Relaxed crystal structures

K2Mo4O13 (P-1), relaxed in r2SCAN+rVV10:
{"group": "P-1", "cell": {"a": 7.904, "b": 8.319, "c": 9.974, "alpha": 107.35, "beta": 102.94, "gamma": 109.93}, "sites": [["K", "2i", 0.1983, 0.2456, 0.3138], ["K", "2i", 0.2532, 0.788, 0.4393], ["Mo", "2i", 0.2709, 0.6018, 0.7252], ["Mo", "2i", 0.2699, 0.1976, 0.7064], ["Mo", "2i", 0.3091, 0.5031, 0.0503], ["Mo", "2i", 0.3248, 0.9075, 0.0622], ["O", "2i", 0.0802, 0.6407, 0.6519], ["O", "2i", 0.0923, 0.9763, 0.6412], ["O", "2i", 0.1324, 0.3408, 0.6612], ["O", "2i", 0.1474, 0.9392, 0.9589], ["O", "2i", 0.1739, 0.2782, 0.9081], ["O", "2i", 0.2048, 0.6318, 0.9434], ["O", "2i", 0.2131, 0.5114, 0.1878], ["O", "2i", 0.2934, 0.9439, 0.2317], ["O", "2i", 0.3699, 0.1881, 0.5686], ["O", "2i", 0.3954, 0.6123, 0.6048], ["O", "2i", 0.4493, 0.8617, 0.88], ["O", "2i", 0.4621, 0.5141, 0.8641], ["O", "2i", 0.4755, 0.2134, 0.8557]]}

MoO3 (Pm-3m), no spin, relaxed in r2SCAN+rVV10:
{"group": "Pm-3m", "cell": {"a": 3.784}, "sites": [["Mo", "1a", 0, 0, 0], ["O", "3d", 0.5, 0, 0]]}

K3Mo10O30 (C2/m), relaxed in r2SCAN+rVV10:
{"group": "C2/m", "cell": {"a": 18.103, "b": 7.52, "c": 9.823, "beta": 117.6}, "sites": [["K", "2d", 0, 0.5, 0.5], ["K", "4i", 0.3136, 0.5, 0.283], ["Mo", "4i", 0.2277, 0, 0.1735], ["Mo", "8j", 0.0807, 0.2551, 0.955], ["Mo", "8j", 0.1373, 0.2493, 0.3474], ["O", "8j", 0.0372, 0.2465, 0.1472], ["O", "8j", 0.1863, 0.2421, 0.1596], ["O", "8j", 0.1021, 0.2542, 0.805], ["O", "8j", 0.087, 0.218, 0.4533], ["O", "4i", 0.0882, 0, -0.0094], ["O", "4i", 0.0808, 0.5, 0.9884], ["O", "4i", 0.1552, 0, 0.3121], ["O", "4i", 0.1409, 0.5, 0.331], ["O", "4i", 0.3203, 0, 0.3368], ["O", "4i", 0.252, 0, 0.0247], ["O", "4f", 0.25, 0.25, 0.5]]}

K2Mo5O15 (C2/m), relaxed in r2SCAN+rVV10:
{"group": "C2/m", "cell": {"a": 18.835, "b": 7.553, "c": 9.609, "beta": 117.86}, "sites": [["K", "2d", 0, 0.5, 0.5], ["K", "2c", 0, 0, 0.5], ["K", "4i", 0.2915, 0.5, 0.2806], ["Mo", "4i", 0.2191, 0, 0.1627], ["Mo", "8j", 0.0742, 0.2544, 0.9435], ["Mo", "8j", 0.1401, 0.2515, 0.3473], ["O", "8j", 0.0393, 0.2476, 0.1496], ["O", "8j", 0.1797, 0.2418, 0.1506], ["O", "8j", 0.0877, 0.2446, 0.7805], ["O", "8j", 0.0946, 0.2263, 0.463], ["O", "4i", 0.0853, 0, 0.9868], ["O", "4i", 0.0769, 0.5, 0.9726], ["O", "4i", 0.1549, 0, 0.3136], ["O", "4i", 0.145, 0.5, 0.3274], ["O", "4i", 0.3095, 0, 0.3277], ["O", "4i", 0.2425, 0, 0.0107], ["O", "4f", 0.25, 0.25, 0.5]]}

K2Mo5O15 (P21/m), relaxed in r2SCAN+rVV10:
{"group": "P2_1/m", "cell": {"a": 9.234, "b": 7.565, "c": 9.662, "beta": 117.11}, "sites": [["K", "2e", 0.9308, 0.25, 0.4387], ["K", "2e", 0.599, 0.75, 0.2807], ["Mo", "2e", 0.4393, 0.25, 0.164], ["Mo", "4f", 0.1535, 0.5047, 0.9485], ["Mo", "4f", 0.2782, 0.5006, 0.3481], ["O", "4f", 0.0766, 0.5064, 0.1495], ["O", "4f", 0.3628, 0.4922, 0.1547], ["O", "4f", 0.1933, 0.4929, 0.7934], ["O", "4f", 0.181, 0.4672, 0.4594], ["O", "2e", 0.1741, 0.25, 0.9936], ["O", "2e", 0.1564, 0.75, 0.973], ["O", "2e", 0.3036, 0.25, 0.3123], ["O", "2e", 0.2906, 0.75, 0.3326], ["O", "2e", 0.6171, 0.25, 0.3323], ["O", "2e", 0.4954, 0.25, 0.0181], ["O", "2d", 0.5, 0, 0.5]]}

KMo4O12 (Cmm2), relaxed in r2SCAN+rVV10:
{"group": "Cmm2", "cell": {"a": 7.417, "b": 7.505, "c": 9.395}, "sites": [["K", "2a", 0, 0, 0], ["Mo", "4c", 0.25, 0.25, 0.2951], ["Mo", "4e", 0, 0.249, 0.607], ["O", "2a", 0, 0, 0.5735], ["O", "2b", 0, 0.5, 0.5873], ["O", "4c", 0.25, 0.25, 0.1141], ["O", "4c", 0.25, 0.25, 0.5491], ["O", "4d", 0.2355, 0, 0.3183], ["O", "4e", 0, 0.2397, 0.7865], ["O", "4e", 0, 0.2631, 0.3494]]}

KMo4O12 (C2/m), no spin, relaxed in r2SCAN+rVV10:
{"group": "C2/m", "cell": {"a": 19.518, "b": 7.556, "c": 16.227, "beta": 128.16}, "sites": [["K", "4i", 0.1944, 0.5, 0.3911], ["K", "4i", 0.8469, 0.5, 0.2404], ["Mo", "4i", 0.1559, 0, 0.2824], ["Mo", "4i", 0.8861, 0, 0.3543], ["Mo", "8j", 0.1095, 0.2553, 0.1002], ["Mo", "8j", 0.9729, 0.2528, 0.1754], ["Mo", "8j", 0.9338, 0.2588, 0.54], ["O", "8j", 0.9633, 0.2482, 0.0453], ["O", "8j", 0.119, 0.2407, 0.2316], ["O", "8j", 0.2103, 0.2477, 0.1354], ["O", "8j", 0.8658, 0.2565, 0.1126], ["O", "8j", 0.0171, 0.2576, 0.3193], ["O", "8j", 0.8269, 0.261, 0.4833], ["O", "8j", 0.9242, 0.2379, 0.4066], ["O", "4i", 0.0972, 0, 0.1097], ["O", "4i", 0.0951, 0.5, 0.1034], ["O", "4i", 0.0053, 0, 0.1939], ["O", "4i", 0.9966, 0.5, 0.1876], ["O", "4i", 0.1712, 0, 0.3976], ["O", "4i", 0.2571, 0, 0.3143], ["O", "4i", 0.954, 0, 0.5398], ["O", "4i", 0.9566, 0.5, 0.5436], ["O", "4i", 0.7834, 0, 0.3179], ["O", "4i", 0.8755, 0, 0.243]]}

Mo8O23 (P2/c), no spin, relaxed in r2SCAN+rVV10:
{"group": "P2/c", "cell": {"a": 13.423, "b": 4.01, "c": 16.939, "beta": 106.35}, "sites": [["Mo", "4g", 0.0638, 0.5811, 0.9164], ["Mo", "4g", 0.1851, 0.4176, 0.7459], ["Mo", "4g", 0.3147, 0.5844, 0.5794], ["Mo", "4g", 0.4443, 0.4197, 0.4023], ["O", "4g", 0.0657, 0.0059, 0.9159], ["O", "4g", 0.1921, 0.9923, 0.7457], ["O", "4g", 0.3198, 0.011, 0.577], ["O", "4g", 0.4465, 0.9924, 0.4072], ["O", "2c", 0, 0.5, 0], ["O", "4g", 0.1278, 0.4948, 0.8301], ["O", "4g", 0.26, 0.5101, 0.6629], ["O", "4g", 0.41, 0.5102, 0.5035], ["O", "4g", 0.4577, 0.5084, 0.6526], ["O", "4g", 0.1987, 0.4977, 0.9951], ["O", "4g", 0.3245, 0.501, 0.8271], ["O", "4g", 0.9357, 0.4962, 0.8356]]}
